Relaxed structures: Ni(111) on CeO2(111) (fluorite structure)

The metal film is strained to fit the substrate, and the learned potential PET-MAD placed it. DFT then relaxed the substrate's upper half and the film's two nearest planes, with the rest of the film rigid.

The substrate's slab alone (9 Ce and 18 O atoms), relaxed in r2SCAN+rVV10:
27
Lattice="0 6.6394 0 -5.7499 -3.3197 0 0 0 26.5892" pbc="T T F"
O -1.918 -1.107 5.5
O -3.835 2.213 5.5
O -0.001 2.213 5.5
Ce -3.835 -2.213 6.263
Ce -1.918 1.107 6.263
Ce -0.002 4.426 6.263
O -3.834 0 7.05
O -0.001 0 7.05
O -1.918 3.319 7.05
O -3.834 -2.214 8.576
O -1.918 1.106 8.576
O -0.001 4.426 8.576
Ce -3.833 0 9.373
Ce 0 0 9.373
Ce -1.917 3.32 9.373
O -1.918 -1.107 10.169
O -3.834 2.212 10.169
O -0.001 2.212 10.169
O -3.835 -0.001 11.693
O -0.001 -0.001 11.693
O -1.918 3.319 11.693
Ce -1.919 -1.107 12.481
Ce -3.835 2.213 12.481
Ce -0.002 2.213 12.481
O -3.835 -2.214 13.244
O -1.918 1.106 13.244
O -0.001 4.426 13.244

The strained film alone (28 Ni atoms), relaxed in r2SCAN+rVV10:
28
Lattice="0 6.6394 0 -5.7499 -3.3197 0 0 0 26.5892" pbc="T T F"
Ni -4.74 -1.239 15.621
Ni -0.633 0.184 15.621
Ni -3.097 0.658 15.621
Ni -5.561 1.133 15.621
Ni -1.454 2.555 15.621
Ni -3.918 3.03 15.621
Ni -2.276 4.927 15.621
Ni -2.003 -0.29 17.574
Ni -4.467 0.184 17.574
Ni -0.36 1.607 17.574
Ni -2.824 2.081 17.574
Ni -5.288 2.555 17.574
Ni -1.181 3.978 17.574
Ni -3.645 4.452 17.574
Ni -5.016 -2.662 19.538
Ni -3.373 -0.765 19.538
Ni -1.73 1.132 19.538
Ni -4.194 1.606 19.538
Ni -0.087 3.029 19.538
Ni -2.552 3.503 19.538
Ni -0.909 5.4 19.538
Ni -4.742 -1.239 21.54
Ni -0.635 0.183 21.54
Ni -3.099 0.658 21.54
Ni -5.564 1.132 21.54
Ni -1.457 2.555 21.54
Ni -3.921 3.029 21.54
Ni -2.278 4.926 21.54
